Relaxed point defects in SrNb2Se4 (P212121)

Each is one defect in a periodic cell, named by the atoms that it adds and removes. Nearby atoms may have rearranged, and its site needn't be the most stable one. Unless it was free, the lattice is the bulk crystal's, which may come from another functional.

Se in place of one Nb atom (Nb31Se65Sr16, charge -5), loosely relaxed in r2SCAN+rVV10:
112
Lattice="-14.0728 0 0 -7.0364 12.2168 0 0 0 -15.4773" pbc="T T T"
Sr -15.115 2.755 -15.471
Sr -7.992 2.644 -15.393
Sr -15.022 8.823 -15.399
Sr -7.867 8.897 -15.383
Sr -11.539 0.375 -15.259
Se -18.386 10.221 -13.592
Se -13.324 1.796 -13.392
Se -13.144 7.672 -13.352
Se -6.167 1.533 -13.32
Se -2.649 1.496 -13.262
Se -4.415 4.509 -13.321
Se -14.991 4.699 -13.296
Se -7.933 4.659 -13.29
Se -16.694 7.514 -13.309
Se -9.649 7.65 -13.277
Se -11.397 10.629 -13.288
Se -9.724 1.513 -13.237
Se -11.435 4.54 -13.217
Se -6.204 7.594 -13.248
Se -14.963 10.781 -13.245
Se -7.86 10.84 -13.183
Nb -14.933 6.667 -11.665
Nb -4.462 0.495 -11.649
Nb -7.893 0.566 -11.596
Nb -9.625 3.559 -11.593
Nb -6.183 3.572 -11.647
Nb -2.667 3.566 -11.637
Nb -13.312 3.705 -11.563
Nb -11.429 6.65 -11.629
Nb -7.93 6.59 -11.589
Nb -4.415 6.554 -11.64
Nb -16.665 9.498 -11.642
Nb -6.034 9.646 -11.574
Nb -13.185 9.683 -11.647
Nb -9.658 9.668 -11.595
Nb -0.829 0.709 -11.498
Se -19.507 12.194 -11.195
Se -9.716 1.444 -9.957
Se -2.764 1.472 -9.987
Se -6.146 1.615 -9.966
Se -4.406 4.539 -9.963
Se -11.404 4.609 -9.999
Se -15.071 4.774 -10.014
Se -16.68 7.467 -9.99
Se -6.172 7.63 -9.972
Se -14.952 10.692 -10.003
Se -11.438 10.683 -9.964
Se -7.902 4.573 -9.917
Se -9.683 7.599 -9.944
Se -13.177 7.718 -9.945
Se -7.934 10.686 -9.898
Se -18.289 10.123 -9.689
Se -13.68 2.201 -9.267
Sr -19.917 11.929 -8.135
Sr -9.697 3.374 -7.798
Sr -2.424 3.351 -7.799
Sr -13.187 5.592 -7.85
Sr -6.112 5.696 -7.776
Sr -13.236 11.878 -7.828
Sr -16.424 9.353 -7.711
Sr -9.641 9.577 -7.727
Se -13.184 1.548 -5.551
Se -13.2 7.674 -5.569
Se -18.426 10.676 -5.57
Se -11.443 10.695 -5.565
Se -7.859 10.724 -5.574
Se -9.664 1.468 -5.51
Se -2.642 1.469 -5.526
Se -6.171 1.587 -5.518
Se -14.939 4.6 -5.517
Se -11.415 4.575 -5.54
Se -7.915 4.583 -5.526
Se -4.364 4.558 -5.546
Se -16.713 7.543 -5.481
Se -9.658 7.574 -5.54
Se -6.147 7.681 -5.529
Se -14.928 10.724 -5.504
Nb -14.94 2.544 -3.881
Nb -11.434 2.523 -3.885
Nb -4.394 2.536 -3.876
Nb -13.161 5.626 -3.89
Nb -9.669 5.6 -3.858
Nb -6.131 5.602 -3.876
Nb -11.419 8.642 -3.905
Nb -18.456 8.661 -3.874
Nb -14.943 8.661 -3.868
Nb -7.918 8.684 -3.893
Nb -20.187 11.72 -3.898
Nb -16.717 11.696 -3.854
Nb -13.164 11.731 -3.869
Nb -9.662 11.682 -3.897
Nb -7.931 2.556 -3.848
Nb -16.711 5.574 -3.842
Se -13.194 1.527 -2.211
Se -9.708 1.507 -2.185
Se -6.165 1.544 -2.199
Se -2.636 1.497 -2.234
Se -11.433 4.521 -2.231
Se -4.396 4.521 -2.195
Se -14.908 4.64 -2.238
Se -7.903 4.634 -2.205
Se -16.703 7.636 -2.199
Se -13.18 7.656 -2.212
Se -9.656 7.66 -2.206
Se -6.175 7.662 -2.226
Se -11.416 10.626 -2.236
Se -18.471 10.664 -2.209
Se -14.93 10.741 -2.215
Se -7.887 10.752 -2.244
Sr -4.405 0.377 -0.017
Sr -11.394 6.468 -0.002
Sr -4.443 6.57 -0.009

Se in place of one Nb atom (Nb31Se65Sr16, charge -2, atomic moments summing to 0.7 μB), relaxed in r2SCAN+rVV10:
112
Lattice="-14.0728 0 0 -7.0364 12.2168 0 0 0 -15.4773" pbc="T T T"
Sr -15.008 2.702 -15.449
Sr -7.929 2.675 -15.427
Sr -15.042 8.822 -15.419
Sr -7.843 8.862 -15.414
Sr -11.45 0.347 -15.316
Se -18.399 10.035 -13.85
Se -6.151 1.54 -13.293
Se -9.675 1.557 -13.269
Se -4.398 4.504 -13.298
Se -7.942 4.641 -13.251
Se -16.666 7.471 -13.284
Se -6.227 7.492 -13.287
Se -9.666 7.639 -13.261
Se -13.178 7.656 -13.296
Se -11.41 10.626 -13.275
Se -14.945 10.792 -13.271
Se -2.647 1.516 -13.24
Se -13.26 1.714 -13.207
Se -11.452 4.537 -13.195
Se -14.971 4.656 -13.237
Se -7.922 10.835 -13.238
Nb -6.079 9.584 -11.761
Nb -16.687 9.533 -11.728
Nb -4.44 0.491 -11.633
Nb -7.909 0.559 -11.605
Nb -9.645 3.558 -11.579
Nb -6.169 3.576 -11.628
Nb -2.666 3.558 -11.591
Nb -11.444 6.64 -11.6
Nb -7.935 6.599 -11.578
Nb -4.422 6.559 -11.636
Nb -14.941 6.654 -11.601
Nb -13.2 9.691 -11.635
Nb -9.654 9.671 -11.604
Se -19.387 12.175 -11.605
Nb -0.898 0.66 -11.477
Nb -13.291 3.691 -11.496
Se -9.718 1.462 -9.986
Se -6.155 1.595 -9.973
Se -16.736 7.568 -9.981
Se -6.159 7.686 -9.997
Se -18.403 10.48 -10.012
Se -14.991 10.692 -10.005
Se -11.43 10.679 -9.962
Se -7.855 10.67 -9.959
Se -2.777 1.465 -9.939
Se -11.394 4.612 -9.939
Se -7.901 4.581 -9.918
Se -4.409 4.555 -9.941
Se -15.06 4.743 -9.935
Se -9.682 7.612 -9.94
Se -13.188 7.732 -9.937
Se -13.635 2.006 -9.418
Sr -20.094 11.884 -7.87
Sr -9.66 3.365 -7.762
Sr -13.167 5.677 -7.786
Sr -6.123 5.732 -7.774
Sr -13.221 11.846 -7.808
Sr -2.467 3.364 -7.738
Sr -16.648 9.503 -7.721
Sr -9.623 9.586 -7.721
Se -4.356 4.57 -5.551
Se -18.437 10.699 -5.551
Se -9.652 1.469 -5.504
Se -2.611 1.469 -5.502
Se -13.172 1.58 -5.511
Se -6.148 1.588 -5.526
Se -14.914 4.599 -5.501
Se -11.403 4.577 -5.524
Se -7.901 4.593 -5.528
Se -16.682 7.567 -5.518
Se -9.648 7.583 -5.53
Se -13.176 7.682 -5.532
Se -6.139 7.699 -5.535
Se -14.927 10.709 -5.527
Se -11.421 10.695 -5.549
Se -7.868 10.731 -5.545
Nb -11.404 2.533 -3.864
Nb -4.37 2.544 -3.878
Nb -7.91 2.561 -3.856
Nb -16.697 5.588 -3.855
Nb -13.147 5.624 -3.863
Nb -9.654 5.603 -3.854
Nb -6.115 5.614 -3.887
Nb -11.402 8.647 -3.886
Nb -18.437 8.663 -3.889
Nb -14.931 8.67 -3.87
Nb -7.904 8.685 -3.883
Nb -20.182 11.734 -3.877
Nb -16.696 11.7 -3.857
Nb -13.157 11.728 -3.88
Nb -9.658 11.695 -3.867
Nb -14.928 2.557 -3.849
Se -13.166 1.535 -2.184
Se -9.669 1.51 -2.186
Se -6.143 1.545 -2.215
Se -2.623 1.518 -2.206
Se -11.407 4.527 -2.211
Se -4.384 4.534 -2.211
Se -14.915 4.648 -2.208
Se -7.879 4.645 -2.217
Se -16.69 7.642 -2.22
Se -13.175 7.666 -2.202
Se -9.641 7.655 -2.197
Se -6.147 7.665 -2.239
Se -11.417 10.632 -2.228
Se -18.452 10.658 -2.223
Se -14.916 10.747 -2.22
Se -7.878 10.755 -2.229
Sr -4.398 0.377 -0.02
Sr -11.415 6.483 -0.001
Sr -4.405 6.576 -0.027

Se in place of one Nb atom (Nb31Se65Sr16, charge -4, atomic moments summing to 0.7 μB), loosely relaxed in r2SCAN+rVV10:
112
Lattice="-14.0728 0 0 -7.0364 12.2168 0 0 0 -15.4773" pbc="T T T"
Sr -7.985 2.649 -15.401
Sr -15.02 8.82 -15.407
Sr -7.873 8.896 -15.387
Sr -11.532 0.375 -15.269
Se -18.389 10.229 -13.582
Se -13.331 1.779 -13.401
Se -6.163 1.538 -13.315
Se -2.649 1.496 -13.259
Se -4.412 4.512 -13.321
Se -14.982 4.686 -13.286
Se -7.928 4.661 -13.284
Se -16.696 7.518 -13.303
Se -9.651 7.646 -13.277
Se -13.146 7.673 -13.344
Se -11.399 10.632 -13.286
Se -9.71 1.526 -13.236
Se -11.44 4.533 -13.216
Se -6.201 7.6 -13.25
Se -14.969 10.785 -13.249
Se -7.863 10.84 -13.18
Nb -14.927 6.666 -11.664
Nb -4.457 0.494 -11.648
Nb -7.898 0.573 -11.598
Nb -9.626 3.561 -11.594
Nb -6.175 3.577 -11.645
Nb -2.67 3.564 -11.635
Nb -13.308 3.685 -11.556
Nb -11.432 6.646 -11.629
Nb -7.925 6.601 -11.59
Nb -4.419 6.556 -11.637
Nb -16.675 9.511 -11.643
Nb -6.041 9.648 -11.578
Nb -13.19 9.688 -11.648
Nb -9.662 9.666 -11.597
Nb -0.837 0.711 -11.493
Se -19.512 12.206 -11.179
Se -9.72 1.454 -9.985
Se -2.768 1.474 -9.981
Se -6.145 1.614 -9.969
Se -4.404 4.541 -9.959
Se -11.403 4.606 -9.991
Se -15.069 4.769 -10.014
Se -16.678 7.474 -9.993
Se -6.171 7.636 -9.971
Se -13.182 7.714 -9.958
Se -14.955 10.696 -9.998
Se -11.439 10.682 -9.968
Se -7.9 4.584 -9.924
Se -9.684 7.6 -9.946
Se -7.939 10.686 -9.9
Se -18.292 10.141 -9.713
Se -13.687 2.19 -9.269
Sr -19.935 11.919 -8.109
Sr -2.423 3.348 -7.792
Sr -9.682 3.371 -7.794
Sr -13.184 5.597 -7.839
Sr -6.11 5.701 -7.772
Sr -13.222 11.87 -7.821
Sr -16.452 9.37 -7.701
Sr -9.641 9.577 -7.724
Se -13.199 7.674 -5.567
Se -18.428 10.676 -5.566
Se -11.441 10.692 -5.561
Se -7.858 10.723 -5.571
Se -13.184 1.547 -5.548
Se -9.665 1.464 -5.512
Se -2.641 1.466 -5.525
Se -6.169 1.585 -5.52
Se -14.938 4.6 -5.517
Se -11.413 4.57 -5.544
Se -7.911 4.582 -5.527
Se -4.363 4.557 -5.545
Se -16.714 7.542 -5.481
Se -9.658 7.573 -5.539
Se -6.145 7.682 -5.527
Se -14.926 10.722 -5.507
Nb -14.94 2.543 -3.882
Nb -11.431 2.522 -3.886
Nb -4.391 2.535 -3.877
Nb -7.931 2.554 -3.851
Nb -13.157 5.623 -3.891
Nb -9.668 5.596 -3.861
Nb -6.129 5.602 -3.876
Nb -11.42 8.64 -3.905
Nb -18.456 8.662 -3.873
Nb -14.943 8.66 -3.869
Nb -7.916 8.682 -3.893
Nb -20.185 11.721 -3.894
Nb -16.715 11.694 -3.855
Nb -13.163 11.728 -3.871
Nb -9.663 11.681 -3.895
Nb -16.712 5.571 -3.842
Se -13.193 1.529 -2.212
Se -9.705 1.507 -2.188
Se -6.164 1.543 -2.203
Se -2.637 1.496 -2.236
Se -11.43 4.519 -2.233
Se -4.396 4.519 -2.195
Se -14.906 4.64 -2.24
Se -7.902 4.634 -2.209
Se -16.702 7.634 -2.201
Se -13.18 7.652 -2.215
Se -9.656 7.656 -2.209
Se -6.174 7.661 -2.227
Se -11.417 10.623 -2.237
Se -18.469 10.662 -2.209
Se -14.928 10.74 -2.217
Se -7.887 10.751 -2.245
Sr -4.405 0.376 -0.021
Sr -15.117 2.753 -0.001
Sr -11.398 6.463 -0.006
Sr -4.446 6.571 -0.012

One Sr vacancy (Nb64Se128Sr31, charge -2), relaxed in r2SCAN+rVV10:
223
Lattice="-14.0728 -12.2168 0 14.0728 -12.2168 0 0 -12.2168 15.4773" pbc="T T T"
Sr -0.847 -21.776 0.031
Sr 6.153 -15.672 0.031
Sr -7.92 -15.602 0.032
Sr -0.873 -15.645 0.03
Sr -0.921 -9.56 0.031
Sr 6.153 -9.538 0.031
Sr -0.895 -3.428 0.03
Se -2.632 -22.924 2.211
Se 0.914 -22.908 2.206
Se -4.387 -19.91 2.205
Se 2.664 -19.924 2.237
Se 6.147 -19.863 2.212
Se -0.88 -19.791 2.217
Se -9.673 -16.805 2.212
Se -6.157 -16.788 2.198
Se -2.641 -16.809 2.211
Se 0.889 -16.807 2.197
Se 4.403 -16.837 2.22
Se 7.911 -16.819 2.207
Se -11.411 -13.771 2.205
Se -4.401 -13.77 2.203
Se 2.648 -13.808 2.206
Se 9.685 -13.809 2.206
Se -7.924 -13.651 2.235
Se -0.89 -13.676 2.216
Se 6.149 -13.687 2.213
Se 13.19 -13.676 2.217
Se -2.672 -10.708 2.216
Se 0.873 -10.69 2.198
Se 4.395 -10.709 2.21
Se 7.92 -10.693 2.198
Se -6.216 -10.647 2.243
Se -4.403 -7.707 2.234
Se 2.648 -7.693 2.205
Se -0.893 -7.575 2.217
Se 6.15 -7.568 2.214
Se -2.647 -4.607 2.208
Se 0.883 -4.575 2.198
Se -9.619 -10.668 2.258
Nb -6.165 -20.863 3.848
Nb 0.868 -14.755 3.85
Nb -13.193 -14.745 3.847
Nb 0.87 -8.644 3.85
Nb -0.859 -23.912 3.879
Nb 2.657 -23.927 3.879
Nb -2.627 -20.887 3.87
Nb 0.871 -20.862 3.865
Nb 4.421 -20.884 3.908
Nb -7.905 -17.804 3.879
Nb -4.409 -17.832 3.857
Nb -0.87 -17.805 3.879
Nb 2.627 -17.837 3.873
Nb 6.166 -17.849 3.879
Nb 9.668 -17.837 3.87
Nb -9.663 -14.773 3.876
Nb -2.636 -14.77 3.867
Nb 4.408 -14.786 3.87
Nb 7.906 -14.759 3.851
Nb 11.448 -14.783 3.868
Nb -6.166 -14.745 3.855
Nb -7.905 -11.689 3.924
Nb -4.436 -11.708 3.875
Nb -0.879 -11.695 3.879
Nb 2.626 -11.727 3.857
Nb 6.167 -11.701 3.876
Nb 9.669 -11.728 3.857
Nb -2.628 -8.673 3.883
Nb 4.409 -8.67 3.867
Nb -6.18 -8.637 3.886
Nb -0.868 -5.589 3.878
Nb 2.631 -5.615 3.857
Se -0.876 -25.96 5.529
Se 2.642 -25.975 5.525
Se -2.645 -22.966 5.521
Se -6.148 -22.847 5.512
Se 0.89 -22.843 5.523
Se -7.915 -19.852 5.529
Se -4.396 -19.87 5.516
Se 2.632 -19.864 5.543
Se 9.685 -19.863 5.54
Se -0.887 -19.849 5.537
Se -9.685 -16.857 5.523
Se -2.652 -16.85 5.518
Se 4.395 -16.86 5.524
Se 11.43 -16.854 5.525
Se -13.182 -16.73 5.512
Se -6.147 -16.732 5.512
Se 0.882 -16.731 5.519
Se 7.918 -16.741 5.515
Se -4.399 -13.755 5.523
Se 2.638 -13.763 5.517
Se 9.68 -13.766 5.515
Se -0.885 -13.743 5.528
Se 6.154 -13.748 5.528
Se -2.652 -10.75 5.53
Se 4.387 -10.749 5.518
Se 0.885 -10.627 5.513
Se 2.639 -7.651 5.516
Se -0.876 -7.633 5.535
Se 4.388 -22.962 5.572
Se 6.154 -19.848 5.573
Se -7.916 -13.757 5.551
Se -6.148 -10.613 5.562
Sr -6.15 -24.826 7.701
Sr 0.89 -24.807 7.709
Sr -13.185 -18.695 7.71
Sr -6.143 -18.693 7.705
Sr 0.879 -18.693 7.715
Sr 7.93 -18.694 7.715
Sr -6.156 -12.598 7.714
Sr 0.883 -12.595 7.708
Sr -2.628 -27.11 7.768
Sr -9.672 -20.996 7.76
Sr -2.639 -21.006 7.771
Sr 4.398 -20.99 7.783
Sr -9.672 -14.899 7.77
Sr -2.638 -14.893 7.765
Sr 4.401 -14.896 7.767
Sr -2.63 -8.788 7.768
Se -4.394 -25.958 9.939
Se 2.641 -25.958 9.947
Se -9.672 -22.977 9.913
Se -6.161 -22.844 9.903
Se -11.432 -19.848 9.934
Se -7.914 -19.818 9.917
Se -4.401 -19.846 9.934
Se -4.401 -13.743 9.947
Se 2.633 -13.743 9.94
Se 6.159 -13.726 9.947
Se 0.868 -10.634 9.944
Se -2.63 -29.072 9.969
Se 0.874 -28.953 9.952
Se -0.872 -25.945 9.957
Se 6.156 -25.94 9.96
Se -2.624 -22.976 9.952
Se 4.406 -22.966 9.969
Se 0.869 -22.846 9.958
Se 7.907 -22.845 9.958
Se -0.877 -19.837 9.958
Se 2.634 -19.845 9.954
Se 6.161 -19.827 9.967
Se 9.677 -19.849 9.951
Se 13.195 -19.835 9.957
Se -9.665 -16.863 9.961
Se -2.633 -16.859 9.959
Se 4.401 -16.855 9.967
Se -6.169 -16.738 9.951
Se 0.871 -16.735 9.964
Se 7.913 -16.734 9.96
Se -0.882 -13.728 9.957
Se -2.629 -10.752 9.965
Nb -2.645 -31.057 11.63
Nb 0.891 -31.032 11.598
Nb -4.388 -27.989 11.605
Nb -0.883 -27.978 11.62
Nb 2.652 -28.008 11.597
Nb 6.146 -27.978 11.615
Nb -2.647 -24.951 11.62
Nb -9.687 -24.931 11.609
Nb -6.144 -24.901 11.586
Nb 0.892 -24.924 11.607
Nb 4.389 -24.95 11.63
Nb 7.924 -24.923 11.609
Nb -11.41 -21.909 11.575
Nb -7.927 -21.857 11.561
Nb -4.401 -21.908 11.573
Nb -0.9 -21.873 11.619
Nb 2.645 -21.894 11.603
Nb 6.147 -21.865 11.623
Nb 9.686 -21.896 11.602
Nb 13.193 -21.872 11.618
Nb -9.66 -18.856 11.62
Nb -6.172 -18.829 11.597
Nb -2.651 -18.842 11.618
Nb 0.885 -18.813 11.613
Nb 4.386 -18.836 11.633
Nb 7.929 -18.809 11.613
Nb -4.393 -15.792 11.596
Nb -0.897 -15.762 11.62
Nb 2.648 -15.773 11.607
Nb 6.147 -15.754 11.614
Nb -2.651 -12.735 11.627
Nb 0.888 -12.707 11.6
Se 2.64 -32.145 13.235
Se -9.618 -22.868 13.23
Se -6.209 -22.851 13.215
Se -4.416 -19.929 13.234
Se -0.86 -32.013 13.27
Se -6.16 -28.982 13.268
Se -2.635 -29.007 13.28
Se 0.891 -29.006 13.269
Se 4.406 -29.029 13.274
Se -4.412 -25.99 13.268
Se 2.632 -26.028 13.263
Se 9.664 -26.028 13.262
Se -7.905 -25.878 13.251
Se -0.869 -25.9 13.267
Se 6.166 -25.905 13.274
Se -13.166 -22.896 13.263
Se -2.667 -22.913 13.276
Se 0.87 -22.888 13.267
Se 4.398 -22.903 13.282
Se 7.916 -22.888 13.268
Se 11.444 -22.905 13.279
Se -7.906 -19.856 13.271
Se 2.628 -19.912 13.267
Se 9.671 -19.914 13.266
Se -0.881 -19.796 13.271
Se 6.167 -19.786 13.275
Se -6.165 -16.796 13.26
Se -2.65 -16.806 13.283
Se 0.875 -16.773 13.269
Se 4.402 -16.783 13.282
Se 2.635 -13.773 13.271
Se -0.871 -13.683 13.267
Sr -4.407 -30.154 15.448
Sr 2.625 -24.059 15.448
Sr 9.677 -24.059 15.447
Sr -4.444 -18.006 15.449
Sr 2.636 -17.936 15.448
Sr 2.672 -30.223 15.451
Sr -11.248 -23.939 15.455
Sr -4.596 -23.942 15.453
